Relaxed structures from a DFT study of interstitial Li at the extrinsic stacking fault on (0001) in GaN (P63mc)

They can include metastable forms and reference structures, such as a clean host or a free molecule. Learned potentials proposed many of the starting structures, and made any amorphous part.

A guest at one site (Ga132LiN132, charge +1), relaxed in r2SCAN:
265
Lattice="9.551 -5.5143 0 0 11.0286 0 0 0 28.5262" pbc="T T T"
Ga 4.776 -2.757 -0.002
Ga 7.96 -2.757 -0.002
Ga 0 0 -0.003
Ga 6.368 0 -0.003
Ga 7.959 2.757 -0.002
Ga 0 5.514 -0.002
Ga 3.184 5.515 -0.003
Ga 6.368 5.514 -0.002
Ga 1.592 8.272 -0.002
N 4.776 -2.757 1.95
N 7.96 -2.757 1.95
N 0 0 1.95
N 3.184 0 1.949
N 6.368 0 1.95
N 1.592 2.757 1.949
N 4.776 2.757 1.949
N 7.959 2.757 1.95
N 0 5.514 1.95
N 3.184 5.515 1.95
N 6.368 5.514 1.95
N 1.592 8.272 1.95
Ga 6.368 -3.676 2.584
Ga 1.592 -0.918 2.584
Ga 4.776 -0.918 2.584
Ga 7.96 -0.919 2.585
Ga 0.001 1.838 2.584
Ga 3.184 1.838 2.584
Ga 6.368 1.838 2.584
Ga 1.593 4.595 2.584
Ga 4.776 4.595 2.584
Ga 7.96 4.595 2.585
Ga 0 7.353 2.584
Ga 3.184 7.353 2.585
N 6.368 -3.676 4.539
N 1.592 -0.918 4.54
N 4.776 -0.918 4.54
N 7.96 -0.919 4.541
N 0.001 1.838 4.54
N 3.184 1.838 4.54
N 6.367 1.838 4.54
N 1.593 4.595 4.54
N 4.775 4.595 4.54
N 7.959 4.595 4.541
N 0 7.353 4.539
N 3.184 7.353 4.541
Ga 4.777 -2.756 5.17
Ga 7.96 -2.758 5.17
Ga 0 0 5.173
Ga 3.184 0 5.171
Ga 6.368 0 5.173
Ga 1.592 2.757 5.171
Ga 4.776 2.757 5.171
Ga 7.959 2.756 5.17
Ga 0.002 5.515 5.17
Ga 3.184 5.515 5.173
Ga 6.366 5.515 5.17
Ga 1.591 8.273 5.17
N 4.779 -2.754 7.128
N 7.961 -2.761 7.128
N 3.184 0.001 7.129
N 6.37 -0.001 7.133
N 1.593 2.757 7.129
N 4.775 2.757 7.129
N 7.958 2.754 7.128
N 0.004 5.515 7.128
N 3.184 5.517 7.133
N 6.364 5.515 7.128
N 9.55 5.513 7.133
N 1.59 8.275 7.128
Ga 6.368 -3.676 7.76
Ga 1.594 -0.917 7.759
Ga 4.775 -0.917 7.759
Ga 7.966 -0.923 7.751
Ga 0.002 1.839 7.759
Ga 3.184 1.838 7.758
Ga 6.366 1.839 7.759
Ga 1.593 4.594 7.759
Ga 4.775 4.594 7.759
Ga 7.953 4.592 7.751
Ga 0 7.353 7.76
Ga 3.184 7.36 7.751
N 6.368 -3.676 9.722
N 1.593 -0.912 9.723
N 4.776 -0.912 9.723
N 7.976 -0.928 9.709
N 0.006 1.835 9.723
N 3.184 1.838 9.718
N 6.362 1.835 9.723
N 1.598 4.592 9.723
N 4.77 4.592 9.723
N 7.943 4.586 9.709
N 0.001 7.353 9.722
N 3.184 7.372 9.709
Ga 7.965 -2.763 10.349
Ga 4.779 -2.75 10.349
Ga 6.389 -0.012 10.312
Ga 7.955 2.752 10.349
Ga 0.008 5.513 10.349
Ga 3.184 5.539 10.312
Ga 6.36 5.513 10.349
Ga 9.53 5.502 10.312
Ga 1.59 8.279 10.349
Ga 3.184 0.008 10.353
Ga 1.599 2.754 10.353
Ga 4.77 2.754 10.353
N 7.98 -2.774 12.31
N 4.781 -2.731 12.31
N 3.184 0.041 12.337
N 6.449 -0.047 12.276
N 1.628 2.737 12.336
N 4.74 2.737 12.337
N 7.94 2.74 12.31
N 0.025 5.506 12.31
N 6.343 5.506 12.31
N 9.47 5.468 12.276
N 3.184 5.608 12.276
N 1.587 8.298 12.31
Ga 1.443 0.833 12.891
Ga 4.925 0.833 12.891
Ga 3.184 3.849 12.891
Ga 6.395 -1.868 12.958
Ga 3.184 -1.822 12.96
Ga 7.999 0.911 12.958
Ga 9.524 3.647 12.958
Ga 0.014 3.669 12.96
Ga 6.354 3.669 12.96
Ga 7.92 6.425 12.958
Ga 1.58 6.472 12.958
Ga 4.788 6.472 12.958
Li 3.184 1.838 13.605
N 7.963 -4.596 14.907
N 3.184 -1.838 14.908
N 6.367 -1.835 14.907
N 1.623 0.937 14.882
N 4.745 0.937 14.882
N 7.956 0.919 14.907
N 3.184 3.641 14.882
N 0 3.676 14.908
N 6.368 3.676 14.908
N 1.595 6.431 14.907
N 4.774 6.431 14.907
N 0.001 9.194 14.907
Ga 6.368 -3.676 15.562
Ga 1.597 -0.917 15.554
Ga 4.771 -0.917 15.554
Ga 7.96 -0.919 15.561
Ga 0.004 1.841 15.554
Ga 6.364 1.841 15.554
Ga 1.592 4.591 15.554
Ga 4.776 4.591 15.554
Ga 7.959 4.595 15.561
Ga 0 7.353 15.562
Ga 3.184 7.353 15.561
Ga 3.184 1.838 15.741
N 6.368 -3.676 17.505
N 1.594 -0.914 17.502
N 4.774 -0.914 17.502
N 7.96 -0.919 17.506
N 0.005 1.837 17.502
N 6.363 1.837 17.502
N 1.595 4.592 17.502
N 4.773 4.592 17.502
N 7.959 4.595 17.506
N 0 7.353 17.505
N 3.184 7.353 17.506
N 3.184 1.838 17.605
Ga 4.777 -2.757 18.158
Ga 7.959 -2.758 18.158
Ga -0.001 -0.001 18.161
Ga 3.184 -0.028 18.193
Ga 6.369 -0.001 18.161
Ga 1.568 2.771 18.193
Ga 4.8 2.771 18.193
Ga 7.96 2.757 18.158
Ga 0.001 5.515 18.158
Ga 3.184 5.516 18.161
Ga 6.367 5.515 18.158
Ga 1.591 8.271 18.158
N 4.776 -2.756 20.102
N 7.96 -2.758 20.102
N 0.001 0 20.105
N 3.184 -0.006 20.124
N 6.367 0 20.105
N 1.587 2.76 20.124
N 4.781 2.76 20.124
N 7.959 2.756 20.102
N 0.001 5.514 20.102
N 3.184 5.514 20.105
N 6.367 5.514 20.102
N 1.592 8.273 20.102
Ga 6.368 -3.676 20.752
Ga 9.546 -3.679 20.762
Ga 4.781 -0.922 20.762
Ga 7.961 -0.92 20.752
Ga 3.184 1.838 20.761
Ga 6.373 1.836 20.762
Ga 1.592 4.601 20.762
Ga 4.776 4.601 20.762
Ga 7.958 4.595 20.752
Ga 0 7.352 20.752
Ga 3.184 7.354 20.752
Ga 1.588 10.106 20.762
N 6.368 -3.676 22.697
N 9.55 -3.677 22.704
N 4.778 -0.92 22.704
N 7.96 -0.919 22.697
N 3.184 1.838 22.704
N 6.369 1.837 22.704
N 1.592 4.597 22.704
N 4.776 4.597 22.704
N 7.959 4.595 22.697
N 0 7.353 22.697
N 3.184 7.353 22.697
N 1.591 10.109 22.704
Ga 4.776 -2.758 23.346
Ga 7.958 -2.757 23.346
Ga 3.184 -0.001 23.347
Ga 6.369 -0.001 23.348
Ga 1.591 2.758 23.347
Ga 4.777 2.758 23.347
Ga 7.961 2.758 23.346
Ga -0.001 5.515 23.346
Ga 3.184 5.516 23.348
Ga 6.369 5.515 23.346
Ga 9.55 5.513 23.348
Ga 1.592 8.27 23.346
N 4.776 -2.758 25.293
N 7.959 -2.757 25.293
N 0 0 25.294
N 3.184 0 25.294
N 6.368 0 25.294
N 1.592 2.757 25.294
N 4.776 2.757 25.294
N 7.96 2.758 25.293
N 0 5.515 25.293
N 3.184 5.515 25.294
N 6.368 5.515 25.293
N 1.592 8.271 25.293
Ga 6.368 -3.676 25.936
Ga 1.592 -0.919 25.935
Ga 4.776 -0.919 25.935
Ga 7.96 -0.919 25.936
Ga 0 1.838 25.935
Ga 3.184 1.838 25.935
Ga 6.368 1.838 25.935
Ga 1.592 4.596 25.935
Ga 4.776 4.596 25.935
Ga 7.959 4.595 25.936
Ga 0 7.353 25.936
Ga 3.184 7.353 25.936
N 6.368 -3.676 27.885
N 1.592 -0.919 27.885
N 4.776 -0.919 27.885
N 7.96 -0.919 27.885
N 0 1.838 27.885
N 3.184 1.838 27.885
N 6.368 1.838 27.885
N 1.592 4.596 27.885
N 4.776 4.596 27.885
N 7.959 4.595 27.885
N 0 7.353 27.885
N 3.184 7.353 27.885
Ga 3.184 0 28.523
Ga 1.592 2.757 28.523
Ga 4.776 2.757 28.523

A guest at one site (Ga132LiN132, charge +1), relaxed in r2SCAN:
265
Lattice="9.551 -5.5143 0 0 11.0286 0 0 0 28.5262" pbc="T T T"
Ga 4.776 -2.756 -0.002
Ga 7.96 -2.757 -0.002
Ga 0.001 0.001 -0.002
Ga 3.184 0.001 -0.002
Ga 6.368 0.001 -0.002
Ga 1.593 2.758 -0.002
Ga 4.776 2.758 -0.002
Ga 7.96 2.758 -0.002
Ga 0.001 5.515 -0.002
Ga 3.184 5.515 -0.002
Ga 6.368 5.515 -0.002
Ga 1.593 8.272 -0.002
N 4.776 -2.756 1.949
N 7.96 -2.757 1.949
N 0.001 0.001 1.949
N 3.184 0.001 1.95
N 6.368 0.001 1.949
N 1.593 2.758 1.949
N 4.776 2.758 1.949
N 7.96 2.758 1.949
N 0.001 5.515 1.949
N 3.184 5.515 1.949
N 6.368 5.515 1.949
N 1.593 8.272 1.949
Ga 6.368 -3.675 2.585
Ga 1.593 -0.918 2.586
Ga 4.776 -0.918 2.586
Ga 7.96 -0.918 2.585
Ga 0.001 1.839 2.585
Ga 3.184 1.839 2.586
Ga 6.368 1.839 2.585
Ga 1.593 4.596 2.585
Ga 4.776 4.596 2.585
Ga 7.96 4.596 2.585
Ga 0.001 7.353 2.585
Ga 3.184 7.354 2.585
N 6.368 -3.675 4.539
N 1.593 -0.918 4.54
N 4.776 -0.918 4.54
N 7.959 -0.918 4.539
N 0.002 1.838 4.54
N 3.185 1.838 4.54
N 6.367 1.838 4.54
N 1.593 4.595 4.539
N 4.776 4.595 4.539
N 7.961 4.596 4.539
N 0.001 7.353 4.539
N 3.185 7.354 4.54
Ga 4.776 -2.756 5.173
Ga 7.96 -2.757 5.17
Ga 0.001 0 5.173
Ga 3.185 0.001 5.173
Ga 6.368 0 5.173
Ga 1.593 2.758 5.173
Ga 4.776 2.758 5.173
Ga 7.96 2.758 5.17
Ga 0.001 5.515 5.169
Ga 3.185 5.515 5.17
Ga 6.368 5.515 5.169
Ga 1.592 8.273 5.173
N 4.777 -2.756 7.131
N 7.961 -2.757 7.126
N 0.001 -0.001 7.131
N 3.185 0.001 7.132
N 6.368 -0.001 7.131
N 1.594 2.758 7.131
N 4.775 2.758 7.131
N 7.959 2.757 7.126
N 0.001 5.515 7.126
N 3.185 5.516 7.126
N 6.368 5.515 7.126
N 1.592 8.273 7.131
Ga 6.371 -3.677 7.755
Ga 1.594 -0.918 7.761
Ga 4.776 -0.918 7.761
Ga 7.962 -0.92 7.755
Ga 0.001 1.839 7.757
Ga 3.184 1.838 7.761
Ga 6.368 1.839 7.757
Ga 9.549 1.838 7.755
Ga 1.593 4.599 7.755
Ga 4.776 4.599 7.755
Ga 7.958 4.594 7.755
Ga 3.185 7.353 7.757
N 6.374 -3.678 9.714
N 1.594 -0.918 9.726
N 4.775 -0.918 9.726
N 7.965 -0.922 9.714
N 0.002 1.838 9.718
N 3.185 1.837 9.726
N 6.367 1.838 9.718
N 9.546 1.837 9.714
N 1.594 4.602 9.714
N 4.775 4.602 9.714
N 7.956 4.592 9.714
N 3.185 7.354 9.718
Ga 4.784 -2.763 10.334
Ga 7.962 -2.758 10.348
Ga 6.377 -0.003 10.334
Ga 1.591 2.767 10.334
Ga 4.778 2.767 10.334
Ga 7.958 2.757 10.348
Ga 0.001 5.515 10.346
Ga 3.185 5.517 10.348
Ga 6.368 5.515 10.346
Ga 9.543 5.512 10.334
Ga 1.585 8.266 10.334
Ga 3.185 0.001 10.353
N 7.96 -2.757 12.311
N 3.184 0.001 12.346
N 6.39 -0.006 12.298
N 1.587 2.78 12.298
N 4.782 2.78 12.298
N 7.96 2.757 12.311
N 0.001 5.515 12.308
N 3.184 5.515 12.311
N 6.368 5.515 12.308
N 9.53 5.509 12.298
N 1.576 8.256 12.298
N 4.793 8.256 12.298
Ga 6.373 -1.84 12.949
Ga 1.519 0.962 12.889
Ga 4.85 0.962 12.889
Ga 3.184 3.682 12.949
Ga 9.547 3.674 12.949
Ga 3.184 9.106 12.889
Ga 9.543 -1.828 12.951
Ga 7.973 0.922 12.951
Ga 6.377 3.687 12.951
Ga 1.589 6.421 12.951
Ga 4.78 6.421 12.951
Ga 7.947 6.437 12.951
Li 3.185 0.001 14.256
N 7.971 -4.603 14.906
N 6.393 -1.852 14.907
N 3.184 -1.803 14.897
N 1.622 0.902 14.897
N 4.747 0.902 14.897
N 7.948 0.911 14.906
N 0.014 3.671 14.906
N 3.184 3.705 14.907
N 6.355 3.671 14.906
N 9.527 3.662 14.907
N 1.591 6.448 14.906
N 4.778 6.448 14.906
Ga 4.852 -0.963 15.619
Ga 7.978 -0.924 15.56
Ga 0.008 1.834 15.555
Ga 6.36 1.834 15.555
Ga 9.538 1.826 15.56
Ga 3.184 1.926 15.619
Ga 1.588 4.614 15.56
Ga 4.78 4.614 15.56
Ga 7.942 4.59 15.56
Ga 6.382 7.34 15.56
Ga 3.184 7.362 15.555
Ga 1.517 10.066 15.619
N 6.371 -3.677 17.507
N 4.783 -0.923 17.532
N 7.962 -0.92 17.507
N 0.006 1.835 17.502
N 3.184 1.847 17.532
N 6.362 1.835 17.502
N 9.549 1.837 17.507
N 1.592 4.599 17.507
N 4.776 4.598 17.507
N 7.957 4.594 17.507
N 3.184 7.359 17.502
N 1.585 10.106 17.532
Ga 7.962 -2.758 18.16
Ga 3.184 0 18.168
Ga 6.38 0.004 18.174
Ga 1.583 2.766 18.174
Ga 4.785 2.766 18.174
Ga 7.958 2.756 18.16
Ga 0.001 5.515 18.164
Ga 3.184 5.517 18.16
Ga 6.368 5.515 18.164
Ga 9.539 5.518 18.174
Ga 1.589 8.26 18.174
Ga 4.779 8.259 18.174
N 9.55 -5.513 20.111
N 7.961 -2.757 20.103
N 3.184 0 20.106
N 6.37 0.001 20.111
N 1.591 2.759 20.111
N 4.778 2.759 20.111
N 7.959 2.757 20.103
N 0.001 5.515 20.106
N 3.184 5.516 20.103
N 6.368 5.515 20.106
N 1.592 8.269 20.111
N 4.776 8.269 20.111
Ga 6.371 -3.677 20.758
Ga 1.592 -0.919 20.757
Ga 4.777 -0.919 20.757
Ga 7.962 -0.92 20.758
Ga -0.001 1.839 20.761
Ga 3.184 1.839 20.757
Ga 6.37 1.839 20.761
Ga 9.549 1.838 20.758
Ga 1.593 4.598 20.758
Ga 4.776 4.598 20.758
Ga 7.958 4.594 20.758
Ga 3.184 7.351 20.761
N 6.369 -3.676 22.701
N 1.592 -0.919 22.7
N 4.776 -0.919 22.7
N 7.96 -0.919 22.701
N 0 1.839 22.702
N 3.184 1.839 22.7
N 6.368 1.839 22.702
N 1.593 4.597 22.701
N 4.776 4.597 22.701
N 7.959 4.595 22.701
N 0 7.353 22.701
N 3.184 7.353 22.702
Ga 4.777 -2.757 23.347
Ga 7.96 -2.757 23.349
Ga 0 0 23.347
Ga 3.184 0 23.347
Ga 6.368 0 23.347
Ga 1.593 2.758 23.347
Ga 4.776 2.758 23.347
Ga 7.96 2.758 23.349
Ga 0.001 5.515 23.348
Ga 3.184 5.515 23.349
Ga 6.368 5.515 23.348
Ga 1.592 8.272 23.347
N 4.776 -2.757 25.293
N 7.96 -2.757 25.294
N 0.001 0 25.293
N 3.184 0 25.292
N 6.368 0 25.293
N 1.593 2.758 25.293
N 4.776 2.758 25.293
N 7.96 2.758 25.294
N 0.001 5.515 25.293
N 3.184 5.515 25.294
N 6.368 5.515 25.293
N 1.592 8.272 25.293
Ga 6.368 -3.676 25.937
Ga 1.593 -0.919 25.936
Ga 4.776 -0.919 25.936
Ga 7.96 -0.918 25.937
Ga 0.001 1.839 25.936
Ga 3.184 1.839 25.936
Ga 6.368 1.839 25.936
Ga 1.592 4.596 25.937
Ga 4.776 4.596 25.937
Ga 7.96 4.596 25.937
Ga 0.001 7.353 25.937
Ga 3.184 7.353 25.936
N 6.368 -3.676 27.885
N 1.593 -0.918 27.884
N 4.776 -0.918 27.884
N 7.96 -0.918 27.885
N 0.001 1.839 27.885
N 3.184 1.839 27.884
N 6.368 1.839 27.885
N 1.593 4.596 27.885
N 4.776 4.596 27.885
N 7.96 4.596 27.885
N 0.001 7.353 27.885
N 3.184 7.353 27.885

A guest at one site (Ga132LiN132, charge +1), relaxed in r2SCAN:
265
Lattice="9.551 -5.5143 0 0 11.0286 0 0 0 28.5262" pbc="T T T"
Li 1.589 0.921 1.202
N 4.761 -2.75 1.938
N 7.935 -2.742 1.942
N 0.027 0.019 1.922
N 3.151 0.02 1.921
N 6.354 0.01 1.938
N 9.547 -0.01 1.938
N 1.589 2.725 1.922
N 4.795 2.772 1.942
N 7.968 2.765 1.938
N 3.182 5.504 1.938
N 6.375 5.524 1.938
N 1.589 8.249 1.942
Ga 9.482 -3.635 2.644
Ga 4.763 -0.911 2.585
Ga 7.944 -0.907 2.593
Ga 6.38 1.846 2.593
Ga 9.546 1.824 2.593
Ga 3.248 1.879 2.644
Ga 1.589 4.587 2.585
Ga 4.785 4.608 2.593
Ga 7.966 4.603 2.585
Ga 3.183 7.339 2.593
Ga 6.349 7.361 2.593
Ga 1.589 10.035 2.644
N 6.362 -3.671 4.537
N 4.767 -0.913 4.529
N 7.953 -0.916 4.537
N 6.368 1.843 4.537
N 9.549 1.837 4.537
N 1.589 4.591 4.529
N 4.777 4.599 4.537
N 7.963 4.601 4.529
N 3.18 7.351 4.537
N 9.542 -3.67 4.56
N 3.188 1.844 4.56
N 1.589 10.104 4.56
Ga 4.769 -2.754 5.188
Ga 7.943 -2.747 5.203
Ga 3.185 0 5.201
Ga 6.362 0.005 5.188
Ga 9.547 -0.002 5.188
Ga 1.589 2.764 5.201
Ga 4.787 2.767 5.203
Ga 7.96 2.76 5.188
Ga 3.182 5.513 5.188
Ga 6.367 5.52 5.188
Ga 9.544 5.514 5.201
Ga 1.589 8.258 5.203
N 9.549 -5.512 7.138
N 4.772 -2.754 7.131
N 7.954 -2.754 7.14
N 3.181 0.002 7.138
N 6.363 0.003 7.131
N 9.549 0.001 7.131
N 1.589 2.759 7.138
N 4.775 2.761 7.14
N 7.958 2.76 7.131
N 3.181 5.515 7.131
N 6.366 5.517 7.131
N 1.589 8.271 7.14
Ga 6.362 -3.674 7.785
Ga 9.547 -3.673 7.787
Ga 1.589 -0.918 7.787
Ga 4.774 -0.918 7.786
Ga 7.956 -0.914 7.785
Ga 3.182 1.841 7.787
Ga 6.367 1.84 7.785
Ga 9.547 1.838 7.785
Ga 1.589 4.599 7.786
Ga 4.774 4.6 7.785
Ga 7.955 4.597 7.786
Ga 3.183 7.353 7.785
N 6.364 -3.674 9.728
N 9.548 -3.674 9.73
N 1.589 -0.917 9.73
N 4.773 -0.917 9.729
N 7.957 -0.916 9.728
N 3.182 1.84 9.73
N 6.366 1.84 9.728
N 9.548 1.84 9.728
N 1.589 4.598 9.729
N 4.773 4.598 9.728
N 7.956 4.597 9.729
N 3.182 7.354 9.728
Ga 9.548 -5.512 10.374
Ga 4.773 -2.755 10.374
Ga 7.956 -2.755 10.373
Ga 3.181 0.002 10.374
Ga 6.365 0.002 10.374
Ga 9.548 0.002 10.374
Ga 1.589 2.76 10.374
Ga 4.774 2.76 10.373
Ga 7.957 2.759 10.374
Ga 3.181 5.516 10.374
Ga 6.365 5.517 10.374
Ga 1.589 8.273 10.373
N 9.549 -5.512 12.322
N 4.773 -2.755 12.322
N 7.956 -2.755 12.321
N 3.181 0.002 12.322
N 6.365 0.002 12.322
N 9.549 0.002 12.322
N 1.589 2.759 12.322
N 4.773 2.759 12.321
N 7.957 2.759 12.322
N 3.181 5.516 12.322
N 6.365 5.516 12.322
N 1.589 8.273 12.321
Ga 7.957 -4.593 12.965
Ga 3.181 -1.836 12.965
Ga 6.365 -1.836 12.965
Ga 9.548 -1.836 12.965
Ga 1.589 0.921 12.965
Ga 4.773 0.921 12.965
Ga 7.957 0.921 12.966
Ga 3.181 3.678 12.965
Ga 6.365 3.678 12.965
Ga 9.549 3.678 12.965
Ga 1.589 6.435 12.965
Ga 4.773 6.435 12.966
N 7.957 -4.593 14.916
N 3.181 -1.836 14.916
N 6.365 -1.836 14.916
N 9.548 -1.836 14.916
N 1.589 0.921 14.916
N 4.773 0.921 14.916
N 7.957 0.921 14.916
N 3.181 3.678 14.916
N 6.365 3.678 14.916
N 9.549 3.678 14.916
N 1.589 6.435 14.916
N 4.773 6.435 14.916
Ga 6.365 -3.674 15.556
Ga 9.549 -3.674 15.557
Ga 1.589 -0.917 15.557
Ga 4.773 -0.917 15.556
Ga 7.957 -0.917 15.556
Ga 3.181 1.84 15.557
Ga 6.365 1.84 15.556
Ga 9.549 1.84 15.556
Ga 1.589 4.597 15.556
Ga 4.773 4.597 15.556
Ga 7.957 4.597 15.556
Ga 3.181 7.354 15.556
N 6.365 -3.674 17.51
N 9.549 -3.674 17.51
N 1.589 -0.917 17.51
N 4.773 -0.917 17.51
N 7.957 -0.917 17.51
N 3.181 1.84 17.51
N 6.365 1.84 17.51
N 9.549 1.84 17.51
N 1.589 4.597 17.51
N 4.773 4.597 17.51
N 7.957 4.598 17.51
N 3.181 7.355 17.51
Ga 9.549 -5.512 18.149
Ga 4.773 -2.755 18.148
Ga 7.957 -2.755 18.148
Ga 3.181 0.002 18.149
Ga 6.365 0.002 18.148
Ga 9.549 0.002 18.148
Ga 1.589 2.759 18.149
Ga 4.772 2.759 18.148
Ga 7.957 2.759 18.148
Ga 3.181 5.516 18.148
Ga 6.365 5.516 18.148
Ga 1.589 8.274 18.148
N 9.549 -5.512 20.105
N 4.773 -2.755 20.103
N 7.958 -2.756 20.102
N 3.181 0.002 20.105
N 6.365 0.002 20.103
N 9.549 0.002 20.103
N 1.589 2.759 20.105
N 4.772 2.758 20.102
N 7.956 2.76 20.103
N 3.181 5.516 20.103
N 6.365 5.516 20.103
N 1.589 8.275 20.102
Ga 6.366 -3.674 20.733
Ga 9.549 -3.674 20.737
Ga 1.589 -0.917 20.737
Ga 4.773 -0.917 20.736
Ga 7.957 -0.918 20.733
Ga 3.181 1.84 20.737
Ga 6.364 1.84 20.733
Ga 9.549 1.841 20.733
Ga 1.589 4.597 20.736
Ga 4.773 4.597 20.733
Ga 7.957 4.597 20.736
Ga 3.181 7.355 20.733
N 6.366 -3.674 22.69
N 9.549 -3.675 22.697
N 1.589 -0.916 22.697
N 4.773 -0.917 22.694
N 7.957 -0.918 22.69
N 3.18 1.84 22.697
N 6.363 1.84 22.69
N 9.549 1.842 22.69
N 1.589 4.597 22.694
N 4.772 4.596 22.69
N 7.957 4.597 22.694
N 3.18 7.356 22.69
Ga 9.548 -5.512 23.325
Ga 7.957 -2.755 23.324
Ga 3.182 0.002 23.325
Ga 6.368 0.003 23.318
Ga 9.546 0.004 23.318
Ga 1.589 2.76 23.325
Ga 4.773 2.759 23.324
Ga 7.956 2.756 23.318
Ga 3.183 5.519 23.318
Ga 6.362 5.517 23.318
Ga 1.589 8.274 23.324
Ga 4.774 8.271 23.318
N 7.958 -2.756 25.285
N 3.185 0 25.291
N 6.372 0.002 25.276
N 9.545 0.008 25.276
N 1.589 2.764 25.291
N 4.771 2.758 25.285
N 7.953 2.753 25.276
N 3.185 5.523 25.276
N 6.357 5.517 25.276
N 9.544 5.514 25.291
N 1.589 8.276 25.285
N 4.776 8.267 25.276
Ga 9.548 -3.674 25.912
Ga 1.589 -0.918 25.912
Ga 4.789 -0.926 25.889
Ga 7.96 -0.917 25.913
Ga 3.182 1.841 25.912
Ga 6.363 1.837 25.913
Ga 9.546 1.844 25.913
Ga 1.589 4.617 25.889
Ga 4.769 4.598 25.913
Ga 7.94 4.588 25.889
Ga 3.183 7.358 25.913
Ga 6.367 7.351 25.913
N 1.589 -0.901 27.889
N 4.818 -0.943 27.85
N 7.968 -0.92 27.872
N 0.011 1.833 27.889
N 3.167 1.833 27.889
N 6.356 1.832 27.872
N 9.546 1.852 27.872
N 1.589 4.65 27.85
N 4.761 4.594 27.872
N 7.911 4.571 27.85
N 6.374 7.347 27.872
N 3.184 7.367 27.872
Ga 3.263 -0.045 28.44
Ga 1.589 2.855 28.44
Ga 9.466 5.469 28.44
Ga 7.957 -2.755 28.515
Ga 6.385 0 28.513
Ga 9.54 0.021 28.513
Ga 7.945 2.743 28.513
Ga 4.772 2.759 28.515
Ga 3.189 5.535 28.513
Ga 6.345 5.515 28.513
Ga 1.589 8.275 28.515
Ga 4.784 8.257 28.513
